Relaxed surfaces of MnSiO3 (P-1)

Miller indices refer to the conventional cell with roughly a = 6.7 Å, b = 7.6 Å, c = 16.1 Å, alpha = 92.6°, beta = 96.4°, gamma = 94.1°. A slab's termination, or an adsorbate's site, needn't be the most stable one. Unless it was free, the lattice is the bulk crystal's, which may come from another functional.

A (100) slab (28 Mn, 84 O and 28 Si atoms), relaxed in r2SCAN+U:
140
Lattice="7.6126 0 0 -0.5463 15.9943 0 0 0 28.5401" pbc="T T F"
O -0.385 11.448 7.203
Mn 6.287 13.048 7.724
O 4.482 7.412 7.772
O 0.059 14.398 7.9
O 2.087 10.63 8.114
Mn 3.349 8.957 8.219
O 1.508 2.808 8.38
Si 0.54 11.001 8.411
O 6.828 6.13 8.616
Mn 0.279 4.319 8.811
Si 5.348 6.756 8.925
O 2.548 13.936 8.896
O 4.772 10.314 8.977
Mn 3.436 11.964 8.952
Si 0.946 13.937 9.126
O 3.749 1.28 9.187
O -0.167 9.751 9.241
Mn 3.984 15.434 9.203
O 5.15 13.521 9.379
Si 2.439 2.213 9.503
O 0.573 12.31 9.525
O 1.773 5.512 9.599
Mn 0.667 7.257 9.623
O 4.51 5.636 9.793
O 6.554 0.54 9.926
Si 5.911 9.606 9.88
O 5.729 7.977 10.032
O 2.48 8.317 9.998
Mn 5.351 2.204 10.273
O 3.244 3.412 10.362
Si 3.099 5.068 10.388
O 6.911 3.553 10.545
O 0.504 14.832 10.464
O 1.499 1.424 10.642
Si 0.283 0.294 10.763
Si 4.906 13.439 10.985
O 3.706 12.305 11.075
O 4.123 14.862 11.334
O 5.963 10.241 11.355
Si 2.252 8.777 11.512
O 2.04 10.402 11.633
O 0.763 8.089 11.786
Mn -0.132 11.514 11.812
O 3.041 5.539 11.929
Si 6.99 4.169 12.032
O 7.083 5.81 11.958
O 6.101 13.167 12.001
O 4.8 1.296 12.334
Si 2.773 11.717 12.304
O 0.077 0.258 12.401
Mn 4.594 6.672 12.535
O 3.364 8.437 12.637
O 1.493 12.633 12.558
O 5.512 3.811 12.675
Si 3.767 15.73 12.692
Si -0.067 7.132 12.84
Mn 0.689 14.448 12.774
Mn 1.704 1.764 12.954
O 0.529 3.622 13.036
O 2.206 15.825 12.98
Mn 5.146 9.671 13.225
O 6.16 7.816 13.271
Si 4.77 2.572 13.432
O 3.82 11.503 13.515
Mn 2.239 4.885 13.743
O 3.26 2.971 13.757
O 6.746 11.007 13.874
O 4.604 15.036 13.903
O 0.964 6.753 14.016
Mn 5.525 12.852 14.101
Mn 6.896 0.193 14.436
O 3.849 6.299 14.514
O -0.342 14.005 14.635
O 5.678 2.045 14.666
Mn 2.574 8.172 14.787
O 1.55 10.079 14.777
O 0.985 1.547 15.02
Si 0.04 10.477 15.107
Mn 7.28 3.383 15.311
O 6.266 5.239 15.263
O 4.288 9.43 15.494
Mn 3.103 11.282 15.581
O 2.055 13.217 15.557
Si 4.878 5.919 15.693
Si 0.495 13.312 15.846
Mn 3.572 14.596 15.764
O 1.445 4.615 15.897
O 6.915 9.233 15.861
O 3.314 0.419 15.974
Mn 0.221 6.382 15.997
O 4.731 12.79 16.134
Si 2.034 1.333 16.23
O 0.01 11.751 16.206
Si 5.435 8.88 16.501
O 5.771 15.875 16.535
O 5.334 7.24 16.579
O 1.778 7.514 16.599
Mn 4.94 1.537 16.721
O 4.048 4.957 16.742
O 2.766 2.648 16.902
Si 2.558 4.274 17.021
O 6.462 2.806 17.185
O 0.136 14.179 17.204
O 1.103 0.741 17.459
Si 6.967 15.604 17.55
Si 4.524 12.754 17.771
O 3.307 11.625 17.892
O 5.511 9.499 17.987
Si 1.714 7.982 18.141
O 3.758 14.21 18.071
O 1.563 9.638 18.171
Mn 7.065 10.841 18.268
O 2.334 4.74 18.534
O 6.689 5.071 18.507
O 5.864 12.507 18.61
Si 6.513 3.44 18.66
O 0.3 7.41 18.727
Mn 4.148 5.797 18.905
O 3.039 7.541 18.933
O 4.229 0.736 19.011
Si 2.367 10.836 19.032
O 6.724 15.525 19.157
O 4.976 3.294 19.295
O 1.056 11.766 19.35
Mn 0.272 13.606 19.334
Si 3.315 15.103 19.41
Mn 1.369 1.073 19.583
O 0.043 2.74 19.564
Si 7.074 6.298 19.605
O 1.713 15.099 19.642
Mn 4.534 8.738 19.714
O 5.597 6.927 19.914
Si 4.261 2.048 20.122
O 3.3 10.242 20.153
Mn 1.464 4.107 20.317
O 2.713 2.421 20.413
O 4.205 14.643 20.634
Mn 6.13 0.006 20.811
O 0.33 5.65 20.761
O 5.181 1.6 21.334

A (1-11) slab (42 Mn, 126 O and 42 Si atoms), relaxed in r2SCAN+U:
210
Lattice="9.7294 0 0 3.9084 17.0433 0 0 0 30.7508" pbc="T T F"
O 3.964 14.846 7.208
Mn 12.315 13.165 7.523
O 11.001 11.729 7.594
O 3.165 8.679 7.888
O 6.561 14.219 8.18
Mn 11.2 7.844 8.31
O 9.693 6.635 8.371
Si 5.033 14.446 8.369
Mn 12.636 16.205 8.357
O 8.499 11.718 8.738
O 11.53 14.597 8.79
Si 10.093 11.443 8.863
O 4.252 13.072 8.926
O 1.923 3.417 8.975
Mn 7.035 10.385 9.135
Si 3.949 9.123 9.202
O 8.572 0.902 9.278
O 5.564 8.998 9.28
O 10.225 9.869 9.45
Mn 10.198 2.266 9.526
O 4.719 15.651 9.53
O 3.648 10.687 9.64
Si 8.88 6.454 9.732
O 7.27 6.61 9.707
Mn 7.698 13.499 9.667
O 9.253 14.818 9.991
Mn 5.824 5.264 10.06
Si 4.472 11.994 10.149
O 10.649 12.457 10.102
Si 10.687 14.122 10.08
O 4.407 3.837 10.16
Si 2.802 4.041 10.156
O 6.082 11.886 10.316
O 2.55 5.664 10.402
O 3.169 8.256 10.39
O 6.13 1.293 10.536
O 9.153 5.008 10.521
Si 7.714 1.196 10.649
O 9.565 7.598 10.733
Si 9.538 9.222 10.847
Mn 8.697 16.695 10.837
O 1.52 0.782 10.882
O 7.989 9.718 10.908
Si 5.425 16.147 10.94
O 6.926 15.566 11.021
O 8.567 2.557 11.074
Mn 6.416 8.162 11.148
Si 3.278 6.882 11.254
O 4.87 6.589 11.43
O 2.159 3.277 11.511
O 3.701 12.422 11.485
O 11.464 14.596 11.455
Si 8.389 4.1 11.659
O 8.056 0.104 11.835
O 6.794 4.348 11.75
Mn 11.835 11.146 11.838
Mn 5.229 2.793 12.004
Si 2.218 1.753 12.098
O 10.448 9.657 12.083
O 8.423 12.927 12.077
O 3.741 1.229 12.241
Mn 6.913 11.253 12.218
O 4.633 15.686 12.251
O 5.518 9.706 12.422
Si 11.173 15.837 12.505
O 2.459 7.032 12.625
O 7.362 7.129 12.736
O 9.601 16.067 12.657
Mn 10.705 5.65 12.818
Mn 3.663 13.955 12.778
Mn 7.224 14.501 12.877
O 9.192 4.273 13.029
Mn 5.832 5.746 13.188
O 4.347 4.304 13.303
O 10.845 12.292 13.292
O 1.302 1.679 13.404
Si 9.266 12.506 13.386
O 6.041 12.872 13.441
Mn 9.607 0.18 13.629
O 3.081 10.13 13.588
O 6.126 1.739 13.713
Mn 11.283 8.599 13.753
Si 4.639 9.69 13.757
O 12.069 15.519 13.807
O 8.451 11.139 13.886
Mn 4.672 0.281 14.018
Si 8.134 7.284 14.125
O 9.737 7.041 14.155
O 7.003 15.94 14.257
O 1.89 4.756 14.522
O 4.737 8.217 14.472
Mn 10.093 3.199 14.649
Si 3.49 4.525 14.64
O 8.938 13.623 14.56
O 3.805 13.036 14.691
O 7.882 8.756 14.803
Si 5.308 12.405 14.794
O 8.576 1.667 14.941
O 5.288 10.756 14.863
Si 7.001 2.068 15.014
Mn 11.927 11.635 14.996
O 7.302 6.208 15.066
Si 8.709 10.132 15.16
O 10.317 9.991 15.285
O 6.835 3.655 15.385
O 4.195 5.819 15.371
O 4.623 16.525 15.463
Si 6.231 16.385 15.588
O 3.728 3.264 15.669
Si 4.032 7.408 15.731
Mn 12.747 14.877 15.748
O 2.458 7.814 15.799
O 3.148 0.718 15.947
O 9.658 15.759 15.882
Si 9.636 14.11 15.951
Si 7.542 4.954 16.104
Mn 10.667 6.289 16.098
O 11.139 13.477 16.054
O 9.143 4.726 16.22
O 6.006 12.892 16.185
O 6.3 1.252 16.272
O 7.938 10.578 16.49
Si 2.899 2.193 16.617
O 1.296 2.439 16.59
Mn 6.362 9.192 16.731
O 2.872 10.996 16.939
O 6.491 15.375 16.859
Mn 9.48 0.883 16.984
O 4.904 7.74 17.034
Si 10.306 16.825 16.989
Mn 11.156 9.289 17.117
O 11.865 16.387 17.159
O 9.728 7.799 17.345
O 8.902 13.645 17.304
O 6.687 5.183 17.441
Si 5.678 14.008 17.358
O 4.098 14.219 17.454
Mn 5.202 3.737 17.551
O 1.84 5.212 17.714
Mn 10.059 3.831 17.925
Mn 7.724 12.017 17.871
O 3.673 2.355 18.004
Mn 11.281 12.561 17.967
O 8.576 2.451 18.117
O 5.34 10.448 18.09
Si 3.768 10.678 18.242
O 9.425 16.808 18.323
O 7.294 8.254 18.512
O 10.308 10.832 18.497
Mn 8.028 15.261 18.537
Mn 5.801 6.69 18.741
Si 8.815 7.726 18.654
O 6.521 13.588 18.668
O 4.49 16.862 18.658
O 2.975 9.369 18.913
Mn 12.837 15.367 18.906
O 4.238 5.132 18.993
Si 2.643 5.378 19.084
O 8.875 6.201 19.238
O 6.164 2.891 19.31
O 3.477 11.919 19.292
O 11.241 14.091 19.263
Si 7.755 2.597 19.488
Mn 4.618 1.321 19.591
O 2.463 6.918 19.676
O 8.02 10.958 19.734
Si 9.52 10.374 19.811
O 6.956 16.805 19.823
Si 1.496 0.253 19.89
O 9.515 8.695 19.87
Mn 6.246 9.82 19.909
O 1.468 1.876 20.008
Si 3.317 8.28 20.1
O 1.878 4.465 20.218
O 4.901 8.182 20.211
O 7.865 1.221 20.348
O 8.481 3.813 20.346
O 8.862 14.627 20.434
Si 8.23 5.436 20.591
O 6.625 5.643 20.585
O 4.296 14.059 20.64
Si 10.473 14.522 20.599
Mn 5.209 4.214 20.681
Si 4.256 12.394 20.666
O 5.688 11.693 20.755
O 3.763 2.868 21.033
Si 2.153 3.021 21.008
Mn 7.252 13.001 21.079
O 11.295 15.832 21.102
Mn 10.564 7.21 21.225
O 10.229 10.87 21.22
O 4.725 16.647 21.29
Si 7.086 0.354 21.537
O 5.472 0.481 21.458
O 2.461 8.574 21.473
Mn 7.91 16.139 21.596
O 9.108 6.059 21.774
O 10.693 13.449 21.825
Si 4.858 15.072 21.877
O 3.415 11.923 21.957
O 6.452 14.796 21.995
Mn 9.564 1.632 22.43
O 1.342 2.841 22.369
Mn 12.041 10.315 22.394
Si 9.915 12.073 22.384
O 8.387 12.294 22.574
O 7.87 0.798 22.851
O 3.953 14.789 23.148
Mn 12.365 13.357 23.223
O 10.986 11.674 23.543

A (001) slab (14 Mn, 42 O and 14 Si atoms), relaxed in r2SCAN+U with the first 30 atoms held:
70
Lattice="6.7299 0 0 -0.6376 7.5858 0 0 0 29.9095" pbc="T T F"
Si 1.849 3.844 11.793
O 0.76 2.664 12.017
Mn 5.305 3.262 12.009
O 1.367 5.31 12.38
O 3.288 3.655 12.464
O -0.251 7.434 12.556
O 3.623 0.464 12.694
Si 0.144 6.024 13.219
O 5.689 4.933 13.384
Mn 3.635 5.431 13.562
Mn 0.75 1.467 13.82
O 5.424 1.964 13.997
Si 4.24 0.872 14.16
O 0.766 6.428 14.684
O 3.996 7.05 14.827
O 1.094 3.244 14.92
O 3.013 1.586 14.993
Mn 5.808 3.633 15.38
O 3.625 4.231 15.365
Si 2.535 3.052 15.586
Si 0.432 6.511 16.28
O 0.355 0.398 16.53
O 6.105 5.356 16.709
Mn 3.85 6.013 16.666
O 1.816 6.548 17.089
O 5.707 2.522 17.242
O 2.403 2.862 17.209
Si 6.129 1.047 17.69
O 4.893 0.056 18.058
Mn 2.755 0.574 18.352
O 2.155 0.094 7.501
O 1.065 4.369 7.666
Mn 2.356 5.814 7.711
Mn 0.023 0.277 7.855
O 4.761 0.914 7.957
O 2.951 2.587 8.28
O 4.188 5.607 8.324
Si 3.201 0.969 8.368
Si 1.533 3.318 8.759
O 0.469 2.094 8.918
Mn 5.189 2.807 8.943
O -0.515 6.803 9.542
Si 4.976 5.769 9.722
O 2.911 0.58 10.001
O 1.948 4.015 10.165
O 5.451 4.313 10.223
Mn 0.588 0.847 10.782
O 5.193 1.504 10.805
O 4.019 6.422 10.932
Si 4.117 0.355 11.132
Mn 6.06 4.058 18.546
Si 2.857 3.568 18.622
O 4.02 4.694 18.553
O 0.352 1.042 19.044
O 1.523 4.422 19.118
O 3.141 2.318 19.571
Mn 4.409 6.511 19.932
O 2.254 6.85 20.075
Si 1.263 5.618 20.21
O -0.327 5.78 20.212
O 6.178 3.004 20.471
Si -0.116 1.43 20.644
O 5.232 0.641 21.027
Mn 3.16 1.218 21.366
O 1.141 1.15 21.567
O 1.544 4.838 21.727
Mn 6 4.398 21.782
O 4.157 5.212 21.874
Si 2.977 4.216 22.168
O 3.199 2.833 22.796

A (-112) slab (42 Mn, 126 O and 42 Si atoms), relaxed in r2SCAN+U with the first 74 atoms held:
210
Lattice="9.7294 0 0 -2.908 18.5701 0 0 0 27.6619" pbc="T T F"
Si 3.561 2.142 11.538
Mn 1.689 17.462 11.461
Si -0.956 13.717 11.632
Mn -1.988 16.968 11.71
Si 3.335 8.634 11.841
O 0.649 13.772 11.831
Si 7.685 3.499 11.987
Mn 1.583 11.67 12.021
O 2.981 15.75 12.016
O 7.059 1.951 12.099
O 4.928 8.618 12.13
O -1.763 15.024 12.084
Mn 5.865 6.448 12.383
O 2.63 7.263 12.405
O -0.497 3.364 12.47
O 2.484 9.82 12.514
O -1.779 12.572 12.464
O 7.429 9.961 12.569
Mn 0.387 1.31 12.779
O 6.795 4.529 12.824
O 4.747 11.963 12.769
O 1.878 4.819 13.007
O -0.519 7.229 12.956
O 3.465 18.13 12.972
O 3.786 2.505 13.127
O 0.631 16.797 13.087
O 5.413 16.322 13.243
Si 3.831 16.523 13.151
Si -1.548 11.174 13.289
Mn 6.387 14.433 13.334
Si 7.021 0.991 13.45
Si 2.776 6.054 13.494
O 0.054 11.043 13.499
Mn 1.466 14.782 13.531
O -1.68 17.885 13.604
O 4.34 5.739 13.796
Mn 0.995 9.115 13.794
Mn 5.827 9.457 13.86
O 2.483 12.828 13.856
O 8.504 0.685 14.059
Mn 5.356 3.783 14.132
O 6.767 7.529 14.157
Si 4.046 12.513 14.164
Si -0.198 17.579 14.213
Mn 0.434 4.138 14.33
O 1.408 2.248 14.422
Si 8.369 7.395 14.367
Si 2.99 2.047 14.512
O 3.033 16.064 14.535
O 6.192 1.772 14.575
O 3.357 0.44 14.691
O 7.337 11.334 14.701
O 4.941 13.751 14.65
O 0.025 14.042 14.835
O 2.078 6.603 14.892
Mn 6.436 17.261 14.884
O -0.607 8.61 15.082
O 4.337 8.752 15.139
O 8.597 6 15.198
O 7.322 15.21 15.191
O 4.19 11.309 15.257
Mn 0.954 12.129 15.269
O 1.893 9.952 15.524
O 3.841 2.82 15.646
O 8.582 3.547 15.578
Mn 5.238 6.9 15.63
O -0.234 16.619 15.565
Si -0.861 15.073 15.675
O 6.17 4.798 15.831
Si 3.485 9.934 15.815
Mn 8.811 1.604 15.953
Si 7.775 4.854 16.03
Si 3.258 16.429 16.124
Mn 5.134 1.11 16.202
O -0.901 12.915 7.52
Mn 4.535 14.171 7.462
O 6.131 10.884 7.629
Mn 1.439 7.78 7.701
O -0.04 17.923 7.699
O 0.675 5.91 7.8
O 3.356 7.527 7.757
O 3.854 12.419 7.827
Si 3.564 0.778 7.935
Mn 7.232 9.101 7.958
O 5.11 0.607 8.085
O 2.622 2.017 8.067
Mn 1.776 4.085 8.189
O 8.097 4.773 8.22
O 8.005 7.265 8.239
O 0.389 9.34 8.242
O 3.641 10.07 8.37
Si 4.775 11.216 8.404
O -0.701 15.493 8.409
O 7.417 2.135 8.528
O 4.804 4.692 8.463
Si -0.716 6.064 8.613
Si -0.309 13.915 8.59
O 6.166 14.113 8.62
Mn 3.109 17.312 8.612
O 6.441 18.443 8.635
Mn 7.412 12.173 8.711
Mn 1.999 11.829 8.811
O 1.29 13.761 8.771
Mn 6.108 6.199 8.934
Si 3.94 8.502 8.852
Si 8.267 3.346 9.021
O 5.552 8.377 9.04
O 3.992 15.359 9.036
Si -0.098 16.863 8.986
O 0.159 3.141 9.227
Mn 0.979 1.108 9.523
O 1.436 16.563 9.522
O 8.004 10.215 9.552
Si -0.125 9.817 9.694
Si 5.448 14.979 9.787
Mn 6.06 1.606 9.894
Si 4.142 4.711 9.921
O 2.516 4.8 9.89
O 5.248 11.473 10.04
O -1.133 13.462 10.013
Si 5.718 18.02 9.977
O 4.105 18.183 10.072
O 3.11 8.524 10.239
O 0.745 11.073 10.195
O -0.826 17.65 10.162
O -0.306 6.114 10.275
O 6.058 16.373 10.294
O 7.592 3.855 10.438
Mn 2.209 14.607 10.412
O 4.425 3.278 10.731
O 4.888 5.923 10.68
Mn 6.511 9.267 10.848
O 3.039 12.626 10.751
O -0.042 8.654 10.853
O 4.365 0.835 11.039
O 7.313 7.365 11.111
O 5.289 13.953 11.092
O 9.421 0.159 11.214
Mn 1.061 4.162 11.17
Si 4.569 12.465 11.199
O 1.965 2.093 11.265
Si -0.837 7.318 11.314
Si 7.658 11.251 16.343
O 4.854 16.478 16.396
O -2.599 18.411 16.449
Si 2.254 6.105 16.462
O -0.491 11.204 16.541
Mn 5.756 14.412 16.48
O 1.535 4.617 16.57
O 2.455 17.737 16.623
Mn 0.314 9.302 16.804
O 6.861 9.917 16.804
O 3.785 5.948 16.91
O 2.393 15.293 16.929
O 1.936 12.646 16.971
Mn 4.614 3.962 17.25
O -0.768 14.713 17.223
O 0.762 2.198 17.37
O 3.708 10.037 17.417
O 7.13 12.456 17.38
O 7.646 0.921 17.498
O 6.064 7.503 17.469
O 2.715 0.389 17.593
O 7.953 5.11 17.649
O 1.573 7.097 17.62
Si 1.102 0.55 17.686
Si 2.678 13.858 17.736
O 4.304 13.772 17.768
Mn 0.761 16.965 17.769
Si 1.372 3.592 17.876
Si 6.946 8.753 17.961
O 5.385 2.008 18.141
O -1.184 8.349 18.092
Mn 5.844 17.458 18.141
O 6.663 15.432 18.427
O 2.827 3.212 18.629
O 1.266 10.186 18.616
Si -1.445 15.224 18.638
Si 6.92 1.706 18.676
Mn 0.714 12.362 18.719
Si 2.878 10.063 18.804
O 5.532 4.805 18.892
Mn 4.815 6.732 18.85
O 0.378 0.127 19.027
O 0.651 4.458 19.04
Mn -0.595 6.402 18.954
Si 7.538 12.506 19.042
Mn 3.712 1.26 19.051
Si 7.131 4.654 19.072
O -0.597 16.437 19.131
O 2.01 13.872 19.192
O 7.525 3.076 19.252
Si 2.045 7.352 19.257
O 3.179 8.498 19.294
O 6.457 9.24 19.419
O -1.176 11.308 19.412
O -1.283 13.8 19.442
Mn 5.054 14.486 19.464
O 4.196 16.552 19.599
O 1.71 17.965 19.579
Mn -0.425 9.461 19.693
Si 3.256 17.792 19.729
O 2.963 6.148 19.834
O 3.464 11.043 19.896
O 6.146 12.655 19.854
O 6.863 0.647 19.962
O 0.69 7.685 20.032
Mn 5.379 10.786 19.951
O 7.72 5.654 20.143
Mn 2.278 4.398 20.203

A (012) slab (28 Mn, 84 O and 28 Si atoms), relaxed in r2SCAN+U with the first 66 atoms held:
140
Lattice="6.7299 0 0 0.43 22.4582 0 0 0 25.3231" pbc="T T F"
O 1.347 5.067 10.587
O 5.797 11.967 10.565
O 3.578 14.329 10.577
O 4.426 21.006 10.646
O 4.771 5.333 10.807
Si 0.278 13.031 10.815
O 6.535 18.477 10.776
O 0.122 2.797 10.926
Si 3.255 15.87 10.868
Si 3.602 0.014 11.171
O 0.908 9.608 11.157
Mn 6.468 16.291 11.19
Mn 4.28 18.971 11.211
Mn 4.668 3.225 11.343
Si 0.862 19.597 11.291
Mn 0.112 0.675 11.352
Mn 0.998 7.495 11.398
O 1.579 12.187 11.354
Si 4.354 6.694 11.534
Mn 5.524 9.85 11.465
Mn 3.97 12.588 11.461
Si 1.211 3.788 11.603
O 4.414 16.705 11.626
O 4.786 0.901 11.829
O 3.479 10.455 11.803
O 6.461 14.155 11.817
O 1.906 16.071 11.79
O 2.65 3.18 11.943
Si 1.877 10.646 11.888
O 2.246 19.05 11.888
O 5.592 7.652 11.979
O 2.806 22.387 12.265
O 6.877 20.46 12.51
O 3.396 6.336 12.813
O 0.729 4.409 13.056
O 4.685 19.137 13.347
O 0.457 1.152 13.387
O 1.294 7.739 13.435
Si 1.667 16.145 13.433
O 5.052 3.432 13.498
O 1.637 10.72 13.53
O 3.814 12.638 13.504
O 6.795 16.336 13.518
Si 1.898 0.545 13.721
O 5.858 10.084 13.694
Si 5.922 20.097 13.789
Mn 6.305 14.203 13.861
Mn 4.752 16.942 13.856
Mn 2.547 19.295 13.922
Mn 5.17 1.101 13.987
Mn 2.997 3.658 13.976
Si 2.679 7.197 14.033
O 1.966 14.605 13.968
Mn 5.987 7.82 14.119
Mn 3.805 10.505 14.129
Si 6.236 4.319 14.153
O 2.637 17.183 14.161
O 2.988 1.534 14.4
Si 0.288 10.919 14.453
Si 3.267 13.761 14.507
O 5.5 21.456 14.516
O 3.733 8.317 14.553
O 5.841 5.784 14.683
O 6.695 12.46 14.744
O 2.196 21.72 14.733
O 4.478 14.825 14.757
O 1.243 14.751 7.33
O 1.49 18.247 7.869
O 0.504 10.638 7.985
O 5.353 13.764 8.009
O 2.218 21.329 7.955
O 1.868 2.473 8.085
O 4.748 7.451 8.122
O 6.214 20.552 8.206
O 2.574 5.442 8.291
Si 2.044 10.647 8.283
O 3.059 11.841 8.338
Si 6.697 14.69 8.317
O 6.605 4.71 8.405
Mn 6.547 8.521 8.373
O 2.604 9.164 8.425
Mn 2.852 14.055 8.369
Mn 5.364 11.754 8.516
Mn 4.113 20.933 8.498
Mn 4.56 5.301 8.632
Si 2.776 17.86 8.6
Mn 6.32 18.377 8.604
Mn 6.655 2.577 8.744
Si 0.804 21.424 8.731
O 4.1 18.694 8.802
Si 3.087 2.118 8.941
Si 1.157 5.54 9
O 4.45 2.898 9.087
Si 3.928 8.409 9.102
O 6.29 16.103 9.053
O 6.624 0.469 9.22
O 0.724 7.112 9.343
O 4.987 9.638 9.392
O 2.847 16.467 9.387
O 0.8 13.718 9.469
O 3.008 0.807 9.851
O 1.181 20.717 10.201
O 3.45 7.679 10.499
O 6.828 19.112 14.823
O 2.362 6.074 15.122
O 0.105 3.524 15.471
O 0.697 10.322 15.934
O 2.745 13.073 15.853
O 5.289 17.151 15.929
O 2.819 19.677 15.978
O 3.215 3.865 16.107
O 5.388 1.438 16.244
Si 6.349 18.38 16.219
O 3.982 10.687 16.267
Si 2.387 21.249 16.321
Si 6.753 2.216 16.384
O 6.172 8.098 16.521
Mn 3.187 1.758 16.582
Si 2.735 5.369 16.594
Mn 3.948 8.413 16.724
Si 0.766 8.932 16.725
Mn 5.714 21.488 16.687
Mn 6.156 5.859 16.827
Mn 4.912 15.035 16.806
O 0.942 17.624 16.894
Mn 3.728 18.267 16.945
O 3.667 22.079 16.917
Si 3.576 12.1 17.004
Mn 0.69 12.734 16.952
O 0.485 14.947 16.983
Si 1.501 16.14 17.036
O 0.969 21.348 17.029
O 4.055 6.241 17.12
O 1.243 1.859 17.239
O 5.528 19.338 17.198
O 4.921 13.025 17.312
O 3.042 16.149 17.333
O 1.322 5.465 17.369
O 2.049 8.547 17.462
O 2.3 12.039 17.991
